Relaxed structures: Pca21 PtGeSe(010) on F-43m InP(100)

1 cell of PtGeSe(010) on 2 of InP(100), with [100] along [001]; the film is strained by −2.1% and −2.5% in the plane and +1.6% along its normal. The learned potential PET-MAD placed the film on the substrate, for up to three pairs of terminations. DFT then relaxed up to 6 Å on each side of the interface, with the rest of the substrate held and the rest of the film rigid, and the same atoms of each slab alone.

The interface (16 Ge, 16 In, 16 P, 16 Pt and 16 Se atoms), relaxed in r2SCAN+rVV10:
80
Lattice="4.162 4.162 0 -4.162 4.162 0 0 0 60.48" pbc="T T F"
In -0.001 0.005 7.151
P 0.001 2.387 7.359
P 0.001 5.946 7.357
In -2.08 6.242 8.912
In 2.078 6.242 8.913
P -2.088 4.161 10.4
P 2.088 4.16 10.4
In 0 0 11.863
In 0 4.162 11.863
P 0 2.081 13.335
P 0 6.243 13.335
In -2.081 2.081 14.807
In 2.081 2.081 14.807
P -2.081 4.162 16.278
P 2.081 4.162 16.278
In 0 0 17.75
In 0 4.162 17.75
P 0 2.081 19.221
P 0 6.243 19.221
In -2.081 2.081 20.693
In 2.081 2.081 20.693
P -2.081 4.162 22.164
P 2.081 4.162 22.164
In 0 0 23.636
In 0 4.162 23.636
P -0.059 2.087 25.118
P 0.025 6.239 25.099
In -2.086 6.213 26.51
In 2.037 6.245 26.684
P 2.48 4.069 28.033
P -2.24 4.261 28.153
In 0.118 4.009 28.573
Se 0.438 6.556 30.126
Se -0.406 1.582 30.157
Pt -2.535 4.525 30.901
Pt 1.637 4.524 30.957
Ge -1.443 6.596 31.614
Ge -0.471 3.433 31.682
Ge -3.536 4.53 33.147
Ge 1.592 5.522 33.188
Pt -0.487 2.408 33.901
Pt -0.448 6.621 33.878
Se 1.605 3.578 34.669
Se -1.618 4.528 34.672
Se -0.477 1.497 36.322
Se 0.467 6.605 36.319
Pt -2.52 4.538 37.106
Pt 1.585 4.476 37.105
Ge -0.484 3.414 37.838
Ge -1.45 6.602 37.833
Ge -3.531 4.522 39.344
Ge 1.599 5.497 39.34
Pt -0.492 2.396 40.073
Pt -0.439 6.62 40.07
Se 1.605 3.58 40.856
Se -1.613 4.522 40.857
Se -0.477 1.497 42.515
Se 0.467 6.605 42.511
Pt -2.52 4.538 43.299
Pt 1.585 4.476 43.298
Ge -0.484 3.414 44.031
Ge -1.45 6.602 44.026
Ge -3.531 4.522 45.536
Ge 1.599 5.497 45.533
Pt -0.492 2.396 46.266
Pt -0.439 6.62 46.263
Se 1.605 3.58 47.049
Se -1.613 4.522 47.05
Se -0.493 1.497 48.708
Se 0.466 6.62 48.705
Pt 1.573 4.506 49.493
Pt -2.541 4.553 49.493
Ge -0.506 3.446 50.187
Ge -1.481 6.632 50.186
Ge -3.534 4.557 51.794
Ge 1.573 5.502 51.796
Pt -0.495 2.485 52.379
Pt -0.517 6.625 52.378
Se 1.61 3.612 53.32
Se -1.65 4.517 53.319

The strained slab of Pca21 PtGeSe(010) alone (16 Ge, 16 Pt and 16 Se atoms), relaxed in r2SCAN+rVV10:
48
Lattice="4.162 4.162 0 -4.162 4.162 0 0 0 38.4" pbc="T T F"
Se -0.434 1.504 7.548
Se 0.461 6.56 7.548
Pt -2.582 4.524 8.51
Pt 1.602 4.545 8.511
Ge -0.495 3.396 9.096
Ge -1.431 6.621 9.095
Ge -3.568 4.539 10.703
Ge 1.587 5.532 10.704
Pt -0.492 2.418 11.379
Pt -0.455 6.618 11.379
Se 1.597 3.576 12.174
Se -1.613 4.529 12.174
Se -0.468 1.489 13.837
Se 0.476 6.597 13.833
Pt -2.511 4.53 14.621
Pt 1.594 4.468 14.62
Ge -1.441 6.594 15.348
Ge -0.476 3.406 15.353
Ge -3.522 4.514 16.858
Ge 1.608 5.489 16.855
Pt -0.483 2.389 17.588
Pt -0.43 6.613 17.585
Se 1.614 3.572 18.371
Se -1.604 4.515 18.372
Se -0.468 1.489 20.03
Se 0.476 6.597 20.026
Pt -2.511 4.53 20.814
Pt 1.594 4.468 20.812
Ge -0.476 3.406 21.545
Ge -1.441 6.594 21.541
Ge 1.608 5.489 23.047
Ge -3.522 4.514 23.051
Pt -0.483 2.389 23.781
Pt -0.43 6.613 23.778
Se 1.614 3.572 24.564
Se -1.604 4.515 24.564
Se -0.484 1.489 26.222
Se 0.475 6.613 26.22
Pt -2.532 4.546 27.008
Pt 1.581 4.498 27.007
Ge -0.497 3.438 27.701
Ge -1.472 6.625 27.701
Ge -3.526 4.55 29.309
Ge 1.582 5.494 29.31
Pt -0.487 2.477 29.893
Pt -0.508 6.617 29.892
Se 1.619 3.605 30.834
Se -1.641 4.51 30.834

The interface (16 Ge, 16 In, 16 P, 16 Pt and 16 Se atoms), relaxed in r2SCAN+rVV10:
80
Lattice="4.162 4.162 0 -4.162 4.162 0 0 0 61.44" pbc="T T F"
P 0.004 6.188 6.803
In -1.606 6.25 8.625
In 1.603 6.253 8.636
P -2.086 4.17 10.037
P 2.081 4.167 10.034
In -0.003 0.025 11.532
In -0.002 4.137 11.528
P 0 2.081 12.997
P 0 6.243 12.997
In -2.081 2.081 14.468
In 2.081 2.081 14.468
P -2.081 4.162 15.94
P 2.081 4.162 15.94
In 0 0 17.411
In 0 4.162 17.411
P 0 2.081 18.883
P 0 6.243 18.883
In -2.081 2.081 20.354
In 2.081 2.081 20.354
P -2.081 4.162 21.826
P 2.081 4.162 21.826
In 0 0 23.297
In 0 4.162 23.297
P 0 2.081 24.768
P 0 6.243 24.768
In 2.099 6.1 26.226
In 2.062 2.161 26.258
P -1.966 4.112 27.53
P 1.897 4.161 27.888
In -4.072 4.164 28.851
In -0.478 4.407 29.598
P 0.208 2.051 30.313
Se 2.088 3.081 31.288
Se 1.188 6.625 31.355
Pt -0.853 5.348 32.228
Pt -0.825 1.389 32.3
Ge 0.323 3.422 33.048
Ge -2.953 4.298 32.979
Ge 2.302 5.4 34.513
Ge -0.881 6.37 34.501
Pt -2.99 3.274 35.237
Pt 1.247 3.324 35.269
Se 0.051 1.226 36.033
Se -0.888 4.451 36.019
Se 2.134 3.318 37.659
Se 1.19 6.533 37.662
Pt -0.853 1.251 38.446
Pt -0.91 5.351 38.445
Ge 0.217 3.314 39.173
Ge -2.98 4.288 39.178
Ge 2.298 5.396 40.684
Ge -0.896 6.371 40.68
Pt -2.987 3.271 41.413
Pt 1.228 3.333 41.41
Se 0.054 1.235 42.197
Se -0.89 4.455 42.196
Se 2.134 3.318 43.851
Se 1.19 6.533 43.855
Pt -0.853 1.251 44.639
Pt -0.91 5.351 44.638
Ge 0.217 3.314 45.366
Ge -2.98 4.288 45.371
Ge 2.298 5.396 46.876
Ge -0.896 6.371 46.873
Pt -2.987 3.271 47.606
Pt 1.228 3.333 47.603
Se 0.054 1.235 48.389
Se -0.89 4.455 48.389
Se 2.133 3.333 50.045
Se 1.174 6.533 50.048
Pt -0.874 1.266 50.833
Pt -0.923 5.381 50.833
Ge 0.186 3.345 51.526
Ge -3.002 4.32 51.527
Ge 2.295 5.432 53.134
Ge -0.922 6.376 53.136
Pt 1.151 3.338 53.718
Pt -2.99 3.36 53.719
Se 0.017 1.23 54.66
Se -0.885 4.487 54.66
